Relaxed point defects in SnSiO4 (I41/amd)

Each is one defect in a periodic cell, named by the atoms that it adds and removes. Nearby atoms may have rearranged, and its site needn't be the most stable one. Unless it was free, the lattice is the bulk crystal's, which may come from another functional.

One O vacancy (O63Si16Sn16, charge +2), loosely relaxed in r2SCAN:
95
Lattice="6.4689 -6.4689 6.0648 6.4689 6.4689 6.0648 -6.4689 -6.4689 6.0648" pbc="T T T"
O -1.179 -1.54 2.623
O 1.176 -1.54 2.624
Si -0.002 -1.615 3.765
Sn 3.243 1.605 3.783
O 3.204 -2.838 4.207
O 3.222 -0.429 4.21
O -0.002 -2.867 4.793
O -0.001 -0.487 4.944
Sn -0.002 -4.858 5.305
Si 3.218 -1.632 5.309
O -2.066 -4.84 5.714
O 2.061 -4.84 5.714
O 2.014 1.633 5.724
O 4.431 1.628 5.718
O -4.526 -4.905 5.806
O 4.521 -4.904 5.803
O 2.02 -1.628 6.427
O 4.438 -1.637 6.379
Si -3.26 -4.863 6.835
Si 3.257 -4.864 6.834
Sn 6.468 -1.579 6.776
Si 3.231 1.625 6.819
Sn 6.469 4.697 6.81
Sn -0.002 -1.612 6.864
O -0.002 -5.99 7.236
O -0.002 -3.606 7.234
O 6.468 0.414 7.186
O 6.467 2.765 7.28
O 6.466 -3.636 7.359
O -3.143 -6.082 7.903
O 3.142 -6.082 7.903
O -3.262 -3.651 7.924
O 3.26 -3.652 7.924
O 3.198 0.419 7.915
O 3.257 2.825 7.924
Sn -3.245 -8.086 8.339
Sn 3.242 -8.087 8.34
Si -0.002 -4.789 8.347
Sn 3.213 -1.612 8.334
Si 6.468 1.543 8.347
O 5.245 -1.471 8.699
O 7.69 -1.472 8.698
O -1.203 -8.095 8.768
O 1.2 -8.095 8.768
O -1.199 -1.551 8.823
O 1.196 -1.552 8.823
Si 6.468 -4.208 8.861
O 5.215 -5.079 9.364
O 7.721 -5.079 9.362
O -1.201 -4.807 9.44
O 1.199 -4.807 9.439
O 5.275 1.511 9.449
O 7.661 1.513 9.45
Sn 3.223 -4.864 9.85
Si 6.468 -1.545 9.752
Sn 3.254 1.607 9.846
Sn 9.681 1.607 9.845
Si -0.002 -8.059 9.864
Si -0.001 -1.554 9.924
O 6.469 -3.132 10.236
O 3.263 -9.307 10.271
O 3.245 -6.898 10.275
O 3.277 -2.818 10.251
O 9.659 -2.818 10.251
O 3.226 -0.403 10.292
O 9.709 -0.403 10.293
O -0.002 -6.85 10.922
O -0.002 -9.244 10.984
O -0.001 -2.798 10.985
O 6.468 -0.574 11.029
O -0.002 -0.377 11.131
Sn -0.001 -11.233 11.285
Si 3.248 -8.101 11.373
Sn -0.001 -4.855 11.358
Si 3.261 -1.626 11.365
Si 9.675 -1.626 11.366
Sn 6.466 -4.997 11.496
O 2.035 -4.84 11.783
O 4.452 -4.836 11.79
O 2.028 -8.106 12.443
O 4.486 -1.687 12.439
O 8.45 -1.687 12.44
O 4.446 -8.096 12.491
O 2.047 -1.63 12.464
O 10.889 -1.631 12.465
Si 3.234 -4.844 12.885
Sn 6.467 -1.531 13.007
O 6.469 -3.613 13.22
O 6.468 -6.036 13.355
O 3.267 -6.05 13.98
O 3.21 -3.643 13.989
Sn 3.253 -8.081 14.397
Si 6.468 -4.783 14.393
O 5.267 -4.783 15.5
O 7.669 -4.783 15.5

One O vacancy (O63Si16Sn16, charge +1, atomic moments summing to 0.8 μB), loosely relaxed in r2SCAN:
95
Lattice="6.4689 -6.4689 6.0648 6.4689 6.4689 6.0648 -6.4689 -6.4689 6.0648" pbc="T T T"
O -1.228 -1.611 2.757
O 1.226 -1.611 2.758
Si -0.002 -1.643 3.812
Sn 3.244 1.598 3.783
O 3.248 -2.849 4.225
O 3.257 -0.425 4.222
O -0.002 -2.876 4.872
O -0.001 -0.489 4.974
Sn -0.002 -4.871 5.307
Si 3.233 -1.634 5.307
O -2.064 -4.859 5.714
O 2.061 -4.86 5.714
O 2.012 1.627 5.724
O 4.425 1.638 5.722
O -4.521 -4.916 5.799
O 4.517 -4.916 5.797
O 2.029 -1.635 6.412
O 4.444 -1.629 6.39
Si -3.261 -4.879 6.832
Si 3.258 -4.879 6.832
Sn 6.468 -1.551 6.778
Si 3.228 1.623 6.822
Sn 6.469 4.877 6.839
Sn -0.002 -1.636 6.852
O -0.002 -6.004 7.247
O -0.001 -3.63 7.24
O 6.468 0.455 7.192
O 6.468 2.839 7.263
O 6.467 -3.619 7.364
O -3.132 -6.089 7.908
O 3.13 -6.089 7.908
O -3.269 -3.66 7.914
O 3.266 -3.661 7.913
O 3.195 0.412 7.91
O 3.234 2.814 7.931
Sn -3.261 -8.098 8.341
Sn 3.258 -8.098 8.342
Sn 3.217 -1.62 8.323
Si 6.468 1.617 8.331
Si -0.001 -4.803 8.357
O 5.246 -1.456 8.695
O 7.689 -1.456 8.695
O -1.206 -8.093 8.772
O 1.203 -8.093 8.772
O -1.206 -1.604 8.769
O 1.202 -1.604 8.769
Si 6.468 -4.218 8.856
O 5.214 -5.083 9.366
O 7.722 -5.083 9.365
O -1.203 -4.805 9.446
O 1.201 -4.806 9.445
O 5.274 1.553 9.44
O 7.661 1.553 9.44
Si 6.467 -1.535 9.747
Sn 3.222 -4.871 9.849
Sn 3.249 1.604 9.847
Sn 9.686 1.604 9.845
Si -0.002 -8.049 9.872
Si -0.002 -1.565 9.868
O 6.468 -3.127 10.226
O 3.294 -2.825 10.236
O 9.641 -2.825 10.236
O 3.219 -9.318 10.289
O 3.21 -6.894 10.286
O 3.234 -0.412 10.281
O 9.702 -0.412 10.281
O -0.002 -6.829 10.925
O -0.002 -0.315 10.917
O -0.002 -9.239 10.992
O -0.002 -2.764 10.969
O 6.468 -0.548 11.009
Sn -0.001 -11.25 11.287
Si 3.233 -8.103 11.372
Sn -0.001 -4.795 11.38
Si 3.297 -1.637 11.358
Si 9.639 -1.636 11.359
Sn 6.467 -5.001 11.507
O 2.041 -4.831 11.786
O 4.454 -4.841 11.789
O 4.541 -1.711 12.406
O 8.395 -1.71 12.406
O 2.022 -8.099 12.454
O 4.437 -8.103 12.476
O 2.127 -1.651 12.485
O 10.809 -1.65 12.485
Si 3.238 -4.846 12.887
Sn 6.467 -1.54 13.016
O 6.468 -3.625 13.215
O 6.468 -6.049 13.37
O 3.27 -6.057 13.974
O 3.231 -3.655 13.997
Sn 3.249 -8.089 14.387
Si 6.468 -4.786 14.397
O 5.26 -4.75 15.489
O 7.675 -4.75 15.489

One Si vacancy (O64Si15Sn16, charge -4), loosely relaxed in r2SCAN:
95
Lattice="6.4689 -6.4689 6.0648 6.4689 6.4689 6.0648 -6.4689 -6.4689 6.0648" pbc="T T T"
O -1.224 -1.691 2.715
O 1.224 -1.691 2.715
Si 0 -1.624 3.773
Sn 3.156 1.645 3.784
O 3.187 -2.821 4.225
O 3.153 -0.386 4.2
O -0.001 -0.409 4.848
O -0.001 -2.813 4.911
Sn 0 -4.859 5.318
Si 3.199 -1.595 5.286
O -4.422 -4.833 5.721
O -2.04 -4.847 5.732
O 2.04 -4.846 5.732
O 4.421 -4.833 5.721
O 4.462 1.601 5.74
O 2.05 1.564 5.788
O 4.419 -1.565 6.339
O 2.006 -1.601 6.387
Si -3.232 -4.86 6.828
Si 3.23 -4.86 6.828
Sn 0 -1.616 6.841
Sn 6.469 -1.595 6.832
Si 3.269 1.594 6.841
Sn 6.468 4.858 6.81
O 6.469 -6.19 7.244
O 6.469 2.812 7.216
O 0 -3.694 7.262
O 6.469 0.408 7.279
O 0 -6.163 7.384
O 6.468 -3.562 7.351
O -3.249 -6.065 7.916
O 3.247 -6.065 7.916
O -3.152 -3.654 7.898
O 3.151 -3.653 7.898
O 3.315 0.385 7.928
O 3.281 2.821 7.902
Sn -3.215 -8.094 8.337
Sn 3.215 -8.094 8.337
Sn 3.311 -1.644 8.342
Si 0 -4.908 8.368
Si 6.468 1.623 8.354
O 5.279 -1.915 8.692
O 7.658 -1.914 8.692
O -1.22 -1.622 8.729
O 1.219 -1.622 8.73
O -1.266 -8.127 8.874
O 1.266 -8.127 8.875
Si 6.469 -3.235 9.096
O 5.245 1.691 9.412
O 7.692 1.691 9.412
O -1.22 -4.847 9.462
O 1.219 -4.847 9.462
O 5.278 -4.555 9.5
O 7.658 -4.556 9.499
Sn 3.31 -4.825 9.849
Si -0.001 -1.561 9.824
Si -0.001 -8.165 9.867
Sn 3.214 1.625 9.855
Sn 9.722 1.625 9.856
O 3.283 -9.29 10.29
O 3.317 -6.855 10.264
O 3.152 -2.816 10.294
O 9.786 -2.816 10.294
O 3.248 -0.405 10.276
O 9.69 -0.405 10.276
O 6.468 -2.907 10.841
O -0.001 -0.306 10.808
O -0.001 -2.775 10.93
O 6.468 -0.279 10.947
O -0.001 -9.377 10.977
O -0.001 -6.918 10.969
Si 3.27 -8.064 11.35
Sn -0.001 -4.854 11.351
Sn 6.469 -4.874 11.359
Si 3.231 -1.61 11.364
Si 9.706 -1.61 11.364
Sn 0 -11.356 11.809
O 2.006 -4.868 11.804
O 4.419 -4.903 11.854
O 2.05 -8.034 12.402
Sn 6.469 -1.582 12.447
O 4.462 -8.07 12.453
O 2.04 -1.623 12.46
O 4.421 -1.636 12.471
O 8.516 -1.636 12.47
O 10.897 -1.623 12.46
Si 3.199 -4.874 12.906
O 6.469 -6.02 13.288
O 6.469 -3.561 13.279
O 3.151 -6.083 13.992
O 3.185 -3.648 13.967
Sn 3.156 -8.114 14.407
Si 6.469 -4.773 14.389
O 5.203 -4.811 15.381
O 7.734 -4.811 15.383

One Si vacancy (O64Si15Sn16, charge -3, atomic moments summing to 0.9 μB), loosely relaxed in r2SCAN:
95
Lattice="6.4689 -6.4689 6.0648 6.4689 6.4689 6.0648 -6.4689 -6.4689 6.0648" pbc="T T T"
O -1.223 -1.683 2.709
O 1.222 -1.683 2.71
Si 0 -1.624 3.772
Sn 3.18 1.638 3.784
O 3.197 -2.82 4.226
O 3.163 -0.389 4.202
O 0 -0.406 4.847
O 0 -2.81 4.909
Sn -0.001 -4.856 5.308
Si 3.201 -1.596 5.291
O -2.044 -4.857 5.734
O 2.043 -4.856 5.734
O -4.428 -4.828 5.732
O 4.427 -4.828 5.732
O 4.459 1.6 5.733
O 2.049 1.567 5.772
O 2.009 -1.6 6.394
O 4.419 -1.568 6.354
Si -3.233 -4.858 6.833
Si 3.232 -4.858 6.833
Sn -0.001 -1.626 6.834
Sn 6.469 -1.574 6.799
Si 3.266 1.596 6.836
Sn 6.469 4.856 6.819
O 6.469 -6.166 7.233
O 6.469 2.809 7.219
O 0 -3.693 7.255
O 6.468 0.405 7.28
O 0 -6.151 7.369
O 6.469 -3.538 7.359
O -3.249 -6.061 7.925
O 3.248 -6.061 7.925
O -3.158 -3.649 7.904
O 3.158 -3.649 7.903
O 3.305 0.389 7.925
O 3.271 2.819 7.901
Sn -3.223 -8.096 8.337
Sn 3.222 -8.096 8.338
Sn 3.288 -1.638 8.343
Si 0 -4.9 8.364
Si 6.469 1.623 8.356
O 5.28 -1.93 8.696
O 7.656 -1.93 8.696
O -1.214 -1.625 8.732
O 1.213 -1.625 8.732
O -1.256 -8.128 8.847
O 1.256 -8.128 8.848
Si 6.468 -3.235 9.095
O 5.246 1.683 9.417
O 7.691 1.683 9.418
O -1.214 -4.845 9.46
O 1.213 -4.845 9.46
O 5.281 -4.54 9.494
O 7.656 -4.54 9.494
Sn 3.288 -4.832 9.85
Si 0 -1.569 9.828
Si -0.001 -8.156 9.856
Sn 3.222 1.627 9.855
Sn 9.715 1.627 9.853
O 3.272 -9.289 10.291
O 3.307 -6.858 10.266
O 3.158 -2.82 10.288
O 9.779 -2.82 10.288
O 3.248 -0.408 10.267
O 9.689 -0.408 10.267
O 6.468 -2.932 10.831
O -0.001 -0.318 10.824
O -0.001 -2.776 10.937
O -0.001 -9.36 10.981
O -0.001 -6.91 10.957
O 6.468 -0.303 10.961
Si 3.267 -8.065 11.355
Sn 6.468 -4.895 11.393
Sn 0 -4.843 11.358
Si 3.232 -1.611 11.359
Si 9.705 -1.611 11.359
Sn 0 -11.356 11.754
O 2.009 -4.869 11.798
O 4.419 -4.9 11.838
O 2.049 -8.038 12.418
O 4.459 -8.069 12.458
O 2.042 -1.612 12.458
O 4.427 -1.642 12.46
Sn 6.468 -1.582 12.503
O 8.51 -1.642 12.46
O 10.894 -1.612 12.458
Si 3.201 -4.873 12.902
O 6.469 -6.028 13.3
O 6.47 -3.578 13.275
O 3.161 -6.081 13.99
O 3.196 -3.649 13.966
Sn 3.18 -8.107 14.406
Si 6.468 -4.782 14.4
O 5.213 -4.81 15.409
O 7.724 -4.81 15.41

One Sn vacancy (O64Si16Sn15, charge -4), loosely relaxed in r2SCAN:
95
Lattice="6.4689 -6.4689 6.0648 6.4689 6.4689 6.0648 -6.4689 -6.4689 6.0648" pbc="T T T"
O -1.22 -1.619 2.722
O 1.223 -1.617 2.721
Si 0.002 -1.618 3.79
Sn 3.246 1.626 3.79
O 3.223 -2.826 4.192
O 3.226 -0.41 4.191
O 0.003 -2.84 4.858
O 0.002 -0.397 4.859
Sn 0.001 -4.856 5.306
Si 3.22 -1.618 5.31
O -4.421 -4.866 5.72
O 4.423 -4.866 5.719
O -2.019 -4.845 5.745
O 2.022 -4.846 5.744
O 2.022 1.607 5.744
O 4.424 1.63 5.72
O 1.941 -1.617 6.331
O 4.351 -1.619 6.416
Si -3.235 -4.851 6.823
Si 3.237 -4.852 6.823
Si 3.237 1.615 6.822
Sn 6.47 4.851 6.789
Sn 0.002 -1.618 6.857
O 0.003 -3.655 7.234
O 6.47 -3.74 7.231
O 6.47 0.503 7.229
O 0 -6.053 7.273
O 6.47 -6.147 7.315
O 6.471 2.912 7.316
O -3.241 -6.066 7.901
O 3.244 -6.067 7.901
O -3.222 -3.664 7.926
O 3.222 -3.666 7.927
O 3.222 0.429 7.926
O 3.243 2.83 7.901
Sn 3.349 -1.618 8.225
Sn -3.23 -8.087 8.338
Sn 3.231 -8.087 8.34
Si 6.47 -4.87 8.338
Si 6.47 1.633 8.337
Si 0.001 -4.843 8.361
O -1.21 -8.091 8.703
O 1.213 -8.087 8.706
O -1.224 -1.619 8.757
O 1.224 -1.619 8.757
O 5.155 -1.62 9.008
O 7.784 -1.619 9.009
O -1.227 -4.785 9.406
O 1.228 -4.79 9.408
O 5.261 -4.865 9.455
O 7.679 -4.865 9.455
O 5.261 1.629 9.454
O 7.679 1.627 9.455
Si 0.001 -8.088 9.852
Sn 3.225 -4.843 9.856
Si 0 -1.618 9.856
Si 6.47 -1.619 9.859
Sn 3.225 1.607 9.855
Sn 9.715 1.606 9.854
O 3.248 -9.296 10.257
O 3.25 -6.878 10.255
O 3.172 -2.845 10.303
O 9.767 -2.845 10.302
O 3.173 -0.391 10.301
O 9.768 -0.391 10.302
O 0 -9.4 10.705
O -0.006 -6.771 10.699
O 0.001 -2.842 10.954
O 6.469 -2.829 11.007
O 0 -0.394 10.954
O 6.469 -0.408 11.006
Si 3.226 -1.618 11.349
Si 9.714 -1.618 11.349
Si 3.254 -8.086 11.373
Sn 6.47 -4.85 11.373
Sn 0.002 -11.208 11.483
Sn 0.003 -4.966 11.483
O 4.45 -4.861 11.81
O 2.049 -4.841 11.784
O 4.533 -8.089 12.393
O 4.436 -1.617 12.438
O 8.504 -1.618 12.439
O 2.124 -8.083 12.481
O 2.037 -1.616 12.475
O 10.902 -1.618 12.476
Si 3.234 -4.854 12.888
Sn 6.47 -1.619 12.889
O 6.471 -6.051 13.3
O 6.473 -3.653 13.336
O 3.249 -6.04 13.992
O 3.225 -3.638 13.965
Sn 3.122 -8.086 14.292
Si 6.47 -4.862 14.426
O 5.243 -4.914 15.472
O 7.697 -4.915 15.474

One Sn vacancy (O64Si16Sn15, charge -3, atomic moments summing to 0.9 μB), loosely relaxed in r2SCAN:
95
Lattice="6.4689 -6.4689 6.0648 6.4689 6.4689 6.0648 -6.4689 -6.4689 6.0648" pbc="T T T"
O -1.218 -1.619 2.718
O 1.22 -1.618 2.718
Si 0.001 -1.618 3.791
Sn 3.241 1.622 3.79
O 3.228 -2.825 4.196
O 3.229 -0.411 4.196
O 0.002 -2.838 4.863
O 0.001 -0.399 4.863
Sn 0.001 -4.85 5.304
Si 3.22 -1.618 5.312
O -4.417 -4.876 5.72
O -2.016 -4.85 5.741
O 2.019 -4.851 5.741
O 4.42 -4.876 5.719
O 2.019 1.613 5.74
O 4.421 1.64 5.72
O 1.943 -1.617 6.337
O 4.35 -1.618 6.427
Si -3.23 -4.856 6.823
Si 3.232 -4.856 6.823
Si 3.232 1.62 6.823
Sn 6.471 4.851 6.795
Sn 0.001 -1.618 6.851
O 0.002 -3.656 7.243
O 6.47 -3.739 7.218
O 6.47 0.501 7.218
O 0.001 -6.059 7.272
O 6.47 -6.145 7.308
O 6.471 2.909 7.307
O -3.235 -6.069 7.905
O 3.238 -6.069 7.905
O -3.21 -3.667 7.926
O 3.211 -3.668 7.926
O 3.212 0.432 7.926
O 3.237 2.833 7.904
Sn 3.317 -1.618 8.225
Sn -3.237 -8.087 8.341
Sn 3.239 -8.087 8.342
Si 6.47 -4.868 8.333
Si 6.47 1.632 8.333
Si 0.001 -4.849 8.36
O -1.209 -8.089 8.715
O 1.212 -8.086 8.716
O -1.22 -1.619 8.759
O 1.222 -1.619 8.758
O 5.172 -1.62 8.976
O 7.768 -1.62 8.976
O 5.263 -4.86 9.449
O 7.677 -4.861 9.45
O -1.218 -4.814 9.424
O 1.22 -4.817 9.425
O 5.263 1.624 9.448
O 7.677 1.623 9.449
Si 0.001 -8.087 9.84
Sn 3.23 -4.846 9.856
Si 0.001 -1.618 9.856
Si 6.47 -1.619 9.869
Sn 3.229 1.61 9.856
Sn 9.71 1.61 9.855
O 3.244 -9.295 10.261
O 3.244 -6.88 10.26
O 3.197 -2.838 10.288
O 9.743 -2.838 10.287
O 3.197 -0.399 10.287
O 9.744 -0.399 10.287
O 0.002 -9.382 10.738
O -0.004 -6.789 10.735
O 0.001 -2.84 10.952
O 6.47 -2.83 10.995
O 0 -0.396 10.952
O 6.47 -0.407 10.995
Si 3.252 -8.087 11.376
Sn 6.47 -4.856 11.37
Si 3.231 -1.618 11.351
Si 9.709 -1.618 11.351
Sn 0.002 -11.24 11.486
Sn 0.002 -4.933 11.486
O 4.453 -4.855 11.806
O 2.051 -4.831 11.785
O 4.529 -8.088 12.402
O 4.441 -1.617 12.439
O 8.499 -1.617 12.44
O 2.122 -8.085 12.491
O 2.039 -1.617 12.468
O 10.902 -1.618 12.468
Si 3.239 -4.849 12.888
Sn 6.47 -1.619 12.886
O 6.47 -6.05 13.309
O 6.472 -3.647 13.336
O 3.26 -6.037 13.991
O 3.232 -3.635 13.969
Sn 3.154 -8.086 14.29
Si 6.47 -4.856 14.425
O 5.251 -4.887 15.489
O 7.689 -4.889 15.49

One interstitial O atom (O65Si16Sn16, charge -2), loosely relaxed in r2SCAN:
97
Lattice="6.4689 -6.4689 6.0648 6.4689 6.4689 6.0648 -6.4689 -6.4689 6.0648" pbc="T T T"
O -1.218 -1.668 2.725
O 1.182 -1.629 2.689
Si -0.01 -1.654 3.803
Sn 3.276 1.621 3.757
O 3.185 -2.795 4.18
O 3.19 -0.394 4.237
O -0.004 -2.86 4.898
O 0.022 -0.451 4.895
Si 3.222 -1.619 5.302
Sn -0.113 -4.879 5.36
O -4.447 -4.687 5.526
O 4.344 -4.76 5.639
O -2.152 -4.92 5.741
O 1.949 -4.843 5.739
O 4.433 1.613 5.725
O 2.002 1.59 5.843
O 2.032 -1.646 6.416
O 4.443 -1.635 6.375
Si 3.193 -4.863 6.791
Sn 6.469 -1.656 6.829
Sn -0.005 -1.63 6.819
Si 3.249 1.594 6.847
Sn 6.46 4.897 6.827
Si -3.47 -5.004 6.902
O 5.89 -6.098 7.192
O 6.465 -3.681 7.23
O 6.443 0.397 7.243
O 0.044 -6.084 7.286
O -0.036 -3.664 7.256
O 6.451 2.825 7.252
O -4.861 -5.666 7.57
O 3.187 -6.084 7.873
O -3.238 -3.686 7.925
O 3.264 -3.666 7.902
O 3.312 0.375 7.92
O 3.285 2.798 7.941
O -2.668 -6.1 7.965
Sn 3.244 -8.11 8.327
Sn -3.225 -8.04 8.32
Si 6.691 -5.001 8.252
Sn 3.236 -1.63 8.344
Si 6.47 1.61 8.34
Si 0.032 -4.863 8.366
O 1.2 -1.644 8.744
O -1.187 -8.175 8.767
O 1.222 -8.116 8.76
O -1.211 -1.629 8.782
O 5.262 -1.633 8.753
O 7.674 -1.61 8.762
O 5.381 -4.922 9.415
O 1.277 -4.843 9.419
O 7.695 1.606 9.396
O -1.119 -4.767 9.516
O 5.274 1.61 9.456
O 7.674 -4.703 9.629
Sn 3.338 -4.871 9.8
Sn 9.694 1.627 9.834
Si 0.014 -8.1 9.852
Si 0.01 -1.618 9.856
Si 6.463 -1.613 9.854
Sn 3.224 1.625 9.888
O 3.268 -9.251 10.243
O 3.236 -6.864 10.28
O 3.237 -2.855 10.26
O 9.702 -2.82 10.267
O 3.206 -0.45 10.266
O 9.698 -0.405 10.301
O 0.008 -6.878 10.926
O 0.043 -0.393 10.924
O 6.465 -0.398 10.939
O -0.003 -9.29 10.953
O 0.041 -2.798 10.973
O 6.436 -2.785 10.971
Sn 6.477 -4.841 11.338
Sn -0.045 -11.319 11.405
Si 3.238 -8.082 11.362
Sn 0.011 -4.839 11.381
Si 3.243 -1.652 11.358
Si 9.687 -1.63 11.37
O 2.011 -4.862 11.825
O 4.429 -4.86 11.766
O 4.456 -1.671 12.428
O 2.03 -8.08 12.458
O 4.436 -8.104 12.466
O 10.887 -1.709 12.457
O 2.048 -1.635 12.472
O 8.477 -1.645 12.458
Si 3.235 -4.859 12.883
Sn 6.454 -1.64 12.892
O 6.393 -6.091 13.295
O 6.419 -3.667 13.283
O 3.261 -6.078 13.973
O 3.255 -3.646 13.974
Sn 3.232 -8.13 14.397
Si 6.457 -4.874 14.373
O 7.708 -4.885 15.366
O 5.275 -4.858 15.5

One interstitial O atom (O65Si16Sn16, charge -1, atomic moments summing to 0.9 μB), loosely relaxed in r2SCAN:
97
Lattice="6.4689 -6.4689 6.0648 6.4689 6.4689 6.0648 -6.4689 -6.4689 6.0648" pbc="T T T"
O -1.214 -1.66 2.709
O 1.189 -1.632 2.682
Si -0.009 -1.649 3.794
Sn 3.287 1.631 3.816
O 3.197 -2.805 4.188
O 3.2 -0.396 4.235
O -0.006 -2.852 4.89
O 0.019 -0.443 4.884
Sn -0.091 -4.869 5.348
Si 3.225 -1.618 5.306
O -4.461 -4.726 5.546
O -2.139 -4.903 5.742
O 1.962 -4.851 5.746
O 4.363 -4.785 5.655
O 4.439 1.613 5.731
O 2.012 1.597 5.828
O 2.031 -1.639 6.413
O 4.444 -1.633 6.383
Si 3.202 -4.857 6.799
Sn 6.469 -1.655 6.827
Sn -0.004 -1.63 6.815
Sn 6.457 4.847 6.818
Si -3.427 -4.956 6.863
Si 3.249 1.599 6.851
O 6.02 -6.092 7.181
O 6.5 -3.687 7.227
O 6.448 0.387 7.249
O 6.453 2.806 7.248
O 0.001 -6.075 7.274
O -0.033 -3.659 7.25
O -4.853 -5.713 7.576
O 3.23 -6.076 7.882
O -3.268 -3.687 7.929
O 3.264 -3.659 7.907
O 3.296 0.385 7.93
O 3.278 2.806 7.938
O -2.791 -6.092 7.975
Sn -3.225 -8.091 8.339
Sn 3.241 -8.103 8.335
Si 6.658 -4.957 8.294
Sn 3.235 -1.631 8.342
Si 6.467 1.597 8.344
Si 0.029 -4.856 8.357
O 1.201 -1.639 8.744
O -1.195 -8.143 8.764
O 1.215 -8.102 8.757
O -1.212 -1.631 8.774
O 5.264 -1.638 8.755
O 7.674 -1.618 8.764
O 5.37 -4.902 9.414
O 1.268 -4.85 9.411
O 7.685 1.604 9.409
O -1.133 -4.786 9.501
O 5.269 1.605 9.458
O 7.691 -4.73 9.61
Si 0.009 -8.088 9.85
Sn 3.321 -4.869 9.808
Sn 9.686 1.62 9.841
Si 0.007 -1.618 9.851
Si 6.464 -1.618 9.857
Sn 3.223 1.622 9.873
O 3.256 -9.265 10.25
O 3.241 -6.872 10.276
O 3.239 -2.851 10.266
O 9.71 -2.816 10.274
O 3.212 -0.442 10.273
O 9.693 -0.406 10.29
O -0.01 -9.286 10.946
O 0.007 -6.875 10.931
O 0.034 -0.397 10.924
O 6.459 -0.404 10.946
O 0.034 -2.805 10.968
O 6.445 -2.797 10.971
Sn -0.057 -11.307 11.34
Sn 6.477 -4.848 11.348
Si 3.236 -8.087 11.363
Sn 0.016 -4.85 11.38
Si 3.241 -1.648 11.363
Si 9.692 -1.619 11.371
O 2.016 -4.865 11.812
O 4.431 -4.863 11.763
O 4.447 -1.659 12.447
O 2.027 -8.087 12.456
O 4.437 -8.108 12.466
O 10.895 -1.675 12.457
O 2.044 -1.634 12.475
O 8.486 -1.633 12.463
Si 3.234 -4.872 12.877
Sn 6.46 -1.633 12.887
O 6.405 -6.082 13.29
O 6.423 -3.661 13.283
O 3.253 -6.083 13.972
O 3.248 -3.663 13.974
Sn 3.233 -8.124 14.393
Si 6.453 -4.869 14.37
O 7.69 -4.873 15.391
O 5.263 -4.857 15.49

One interstitial Si atom (O64Si17Sn16, charge +4), loosely relaxed in r2SCAN:
97
Lattice="6.4689 -6.4689 6.0648 6.4689 6.4689 6.0648 -6.4689 -6.4689 6.0648" pbc="T T T"
Si 1.615 0.117 1.522
O -1.083 -1.695 2.612
O 1.392 -1.256 2.675
O 1.367 1.339 2.84
Si 0.08 -1.533 3.755
Sn 3.314 1.658 3.883
O 3.362 -0.413 4.204
O 3.271 -2.837 4.266
O 0.157 -2.772 4.795
O 0.014 -0.333 4.846
Sn 0.021 -4.823 5.274
Si 3.273 -1.592 5.351
O -2.08 -4.769 5.614
O 2.01 1.592 5.619
O 4.41 -4.891 5.725
O 4.447 1.672 5.748
O 2.019 -4.87 5.772
O -4.606 -5.132 6.269
O 2.046 -1.579 6.411
O 4.468 -1.607 6.432
Sn 6.21 4.659 6.642
Si -3.082 -4.776 6.837
Sn 0.022 -1.616 6.814
Sn 6.484 -1.612 6.84
Si 3.192 1.629 6.784
Si 3.227 -4.845 6.859
O -0.118 -6.04 7.214
O 6.285 -3.671 7.191
O -0.019 -3.645 7.203
O 6.479 0.396 7.243
O 6.599 2.794 7.226
O 6.387 -6.166 7.338
O -3.156 -6.169 7.832
O 3.194 0.429 7.892
O 3.162 2.839 7.878
O 3.346 -6.037 7.962
O -3.056 -3.673 7.984
O 3.247 -3.644 7.97
Si 0.001 -4.846 8.315
Si 6.313 -4.774 8.338
Si 6.517 1.592 8.329
Sn 3.265 -8.056 8.374
Sn 3.206 -1.615 8.361
Sn -2.981 -8.28 8.531
O 7.618 -1.691 8.745
O -1.24 -1.61 8.742
O -1.041 -8.131 8.767
O 1.301 -8.013 8.778
O 1.183 -1.58 8.763
O 5.201 -1.646 8.799
O -1.183 -4.891 9.449
O 1.209 -4.87 9.402
O 5.296 1.668 9.387
O 7.681 1.569 9.467
O 5.31 -4.768 9.559
Sn 3.308 1.634 9.694
Si -0.044 -1.594 9.822
Si 0.147 -8.086 9.886
Sn 3.207 -4.824 9.901
Si 6.417 -1.634 9.867
Sn 9.682 1.562 9.9
O 3.215 -9.319 10.275
O 3.326 -6.884 10.289
O 9.593 -2.824 10.269
O 9.659 -0.435 10.256
O 3.217 -0.335 10.327
O 3.071 -2.774 10.38
O -0.042 -2.837 10.908
O 6.375 -0.414 10.949
O 0.106 -9.294 10.97
O 0.036 -6.904 10.981
O 6.481 -2.848 10.966
O -0.134 -0.414 10.968
Sn -0.086 -11.281 11.292
Sn 0.017 -4.907 11.338
Si 3.281 -8.103 11.372
Si 9.55 -1.615 11.352
Si 3.148 -1.535 11.418
Sn 6.389 -4.835 11.548
O 2.017 -4.904 11.773
O 4.402 -4.8 11.852
O 4.498 -8.115 12.438
O 2.081 -8.156 12.494
O 10.738 -1.659 12.471
O 8.398 -1.544 12.461
O 1.837 -1.255 12.497
O 4.313 -1.696 12.561
Si 3.181 -4.878 12.91
Sn 6.434 -1.589 12.865
O 6.502 -6.042 13.347
O 6.539 -3.631 13.361
O 3.222 -6.072 13.997
O 3.098 -3.675 14.012
Sn 3.215 -8.082 14.397
Si 6.505 -4.842 14.455
O 5.25 -4.795 15.491
O 7.687 -4.878 15.62
